Relaxed point defects in CdBeSe2 (Pna21)

Each is one defect in a periodic cell, named by the atoms that it adds and removes. Nearby atoms may have rearranged, and its site needn't be the most stable one. Unless it was free, the lattice is the bulk crystal's, which may come from another functional.

Fe in place of one Be atom (Be15Cd16FeSe32, charge -2, atomic moments summing to 2.2 μB), relaxed in HSE06:
64
Lattice="-6.7872 -8.0318 6.525 6.7872 -8.0318 6.525 -6.7872 8.0318 6.525" pbc="T T T"
Cd -0.631 -1.019 3.26
Se -2.675 2.783 3.891
Se 0.338 -3.258 4.311
Se -3.059 -0.794 4.263
Cd -6.2 -7.17 6.517
Fe -6.516 -3.049 6.51
Be -2.93 -1.024 6.514
Cd -6.255 0.957 6.497
Cd -2.858 3.007 6.516
Be -6.314 5.002 6.548
Cd 0.767 -7.012 6.559
Cd -2.828 -4.997 6.574
Be 0.435 -2.996 6.563
Se -4.099 -2.769 7.11
Se -0.804 -1.236 7.172
Se 3.193 -7.107 7.493
Se -3.816 0.754 7.512
Se -3.728 -7.294 7.566
Se -0.364 -4.819 7.561
Se -7.148 3.227 7.575
Se -6.775 -5.062 7.849
Be 2.922 -7.035 9.704
Cd -4.057 -3.066 9.711
Cd -3.994 -11.107 9.831
Cd 2.758 -11.08 9.755
Cd -0.637 -9.041 9.752
Be -3.895 -7.065 9.804
Be -0.501 -5.066 9.791
Cd -7.45 -0.989 9.802
Cd -0.64 -1.019 9.81
Be -3.908 0.981 9.759
Be -7.287 2.973 9.82
Be -7.261 -5.145 9.917
Se -2.671 2.733 10.32
Se 0.746 -6.839 10.373
Se -2.666 -5.264 10.408
Se -6.05 1.199 10.422
Se -9.445 2.783 10.441
Se -6.03 -6.916 10.519
Se 0.316 -11.309 10.611
Se -3.053 -8.829 10.84
Se 0.337 -3.271 10.834
Se -6.456 -3.245 10.834
Se -9.881 -0.789 10.843
Se -3.08 -0.813 10.801
Cd -2.157 -12.31 12.85
Cd -2.787 -4.953 13.039
Be -6.311 -2.986 13.042
Be -3.045 -8.938 13.118
Cd -6.227 -7.099 13.12
Be -9.679 -1.024 13.071
Be -2.956 -0.953 13.064
Se -4.153 -2.767 13.639
Se -7.51 -1.182 13.626
Se -4.259 -10.716 13.715
Se -0.945 -9.105 13.728
Se -10.944 -2.797 13.696
Se -0.787 -1.29 13.673
Se -7.193 -4.81 13.989
Se -3.82 -7.127 14.119
Be -7.342 -5.045 16.192
Cd -4.022 -11.076 16.296
Be -3.921 -7.005 16.356
Se -6.089 -6.822 16.932

Fe in place of one Be atom (Be15Cd16FeSe32, charge -3, atomic moments summing to 2.8 μB), loosely relaxed in HSE06:
64
Lattice="-6.7872 -8.0318 6.525 6.7872 -8.0318 6.525 -6.7872 8.0318 6.525" pbc="T T T"
Cd -0.584 -0.97 3.178
Se -2.634 2.796 3.809
Se -2.994 -0.767 4.218
Se 0.308 -3.238 4.285
Cd 0.635 -7.037 6.497
Fe -6.362 -3.12 6.516
Be 0.517 -3.022 6.547
Be -2.771 -0.966 6.45
Cd -6.249 0.927 6.542
Cd -2.863 3.02 6.459
Be -6.336 5.049 6.51
Cd -2.854 -5.068 6.606
Se -3.902 -2.692 6.977
Se -0.676 -1.23 7.195
Se -3.919 -7.303 7.522
Se 3.002 -7.26 7.515
Se -3.773 0.755 7.475
Se -7.162 3.239 7.542
Se -0.358 -4.821 7.553
Se -6.079 -4.746 8.259
Cd -4.158 -3.197 9.597
Be 2.913 -7.045 9.712
Be -3.907 0.978 9.73
Cd -4.047 -11.08 9.763
Cd 2.756 -11.074 9.837
Cd -0.64 -9.002 9.802
Be -3.907 -7.053 9.757
Be -0.483 -5.06 9.792
Cd -7.474 -1.017 9.781
Be -7.307 2.986 9.79
Cd -0.688 -0.976 9.856
Be -7.168 -5.056 10.044
Se -2.746 2.776 10.224
Se 0.761 -6.822 10.414
Se -2.625 -5.288 10.411
Se -6.079 1.196 10.367
Se -9.449 2.775 10.438
Se 0.279 -11.305 10.615
Se -6.017 -6.916 10.599
Se -3.076 -8.837 10.815
Se 0.351 -3.245 10.795
Se -3.15 -0.869 10.779
Se -9.901 -0.789 10.829
Se -6.505 -3.143 11.031
Cd 0.017 -14.662 13.023
Cd -2.188 -12.992 13.025
Cd -2.81 -4.978 13.027
Be -3.008 -9.017 13.084
Be -9.764 -0.984 13.083
Be -2.971 -1.028 13.062
Cd -6.17 -7.06 13.192
Be -6.358 -2.926 13.173
Se -4.114 -10.884 13.609
Se -10.976 -2.8 13.638
Se -0.778 -1.205 13.607
Se -0.909 -9.197 13.692
Se -4.164 -2.816 13.71
Se -7.603 -1.146 13.705
Se -7.224 -4.797 14.005
Se -3.753 -7.199 14.12
Cd -4.009 -11.064 16.231
Be -7.377 -5.054 16.188
Be -3.93 -7.008 16.347
Se -6.095 -6.797 16.897

Fe in place of one Be atom (Be15Cd16FeSe32, charge +3, atomic moments summing to 1.5 μB), relaxed in HSE06:
64
Lattice="-6.7872 -8.0318 6.525 6.7872 -8.0318 6.525 -6.7872 8.0318 6.525" pbc="T T T"
Cd -0.61 -0.99 3.263
Se -2.665 2.794 3.89
Se 0.346 -3.233 4.295
Se -3.038 -0.783 4.298
Cd -6.171 -7.115 6.495
Cd 0.63 -7.047 6.51
Cd -2.705 -5.075 6.508
Cd 3.943 -5.005 6.498
Be 0.479 -3.013 6.514
Be -2.83 -0.95 6.503
Cd -6.142 1.058 6.511
Cd -2.794 3.043 6.523
Be -6.293 5.022 6.51
Fe -6.252 -2.935 6.594
Se -0.706 -1.205 7.142
Se -3.938 -2.797 7.196
Se 3.042 -7.252 7.561
Se -3.761 -7.249 7.553
Se -7.207 -4.917 7.59
Se -0.313 -4.811 7.562
Se -3.74 0.777 7.551
Se -7.154 3.252 7.56
Cd -0.666 -8.922 9.744
Cd -4.033 -11.077 9.769
Cd 2.842 -11.054 9.763
Be -3.888 -7.019 9.781
Be 2.909 -7.024 9.786
Be -7.298 -5.046 9.837
Be -0.479 -5.017 9.788
Cd -0.603 -0.993 9.78
Be -3.887 0.998 9.779
Be -7.275 3.013 9.786
Cd -3.969 -3.054 9.868
Cd -7.415 -0.964 9.861
Se -6.042 -6.817 10.408
Se 0.754 -6.801 10.406
Se -2.633 -5.264 10.405
Se -6.035 1.235 10.397
Se -9.436 2.791 10.397
Se -2.652 2.784 10.399
Se 0.324 -11.232 10.691
Se -3.078 -8.828 10.8
Se -6.434 -3.232 10.808
Se 0.348 -3.228 10.817
Se -9.861 -0.79 10.817
Se -3.028 -0.769 10.822
Be -3.027 -9.013 13.012
Cd -6.183 -7.025 13.036
Cd -2.777 -4.994 13.031
Be -6.312 -2.995 13.049
Be -9.717 -1.011 13.046
Be -2.905 -1 13.05
Se -7.547 -1.211 13.644
Se -4.149 -10.823 13.667
Se -0.877 -9.099 13.698
Se -10.935 -2.797 13.665
Se -4.15 -2.793 13.652
Se -0.761 -1.248 13.677
Se -3.763 -7.215 14.083
Se -7.147 -4.798 14.075
Cd -4.023 -11.067 16.305
Be -3.885 -7.019 16.316
Be -7.303 -5.071 16.291
Se -6.044 -6.807 16.927
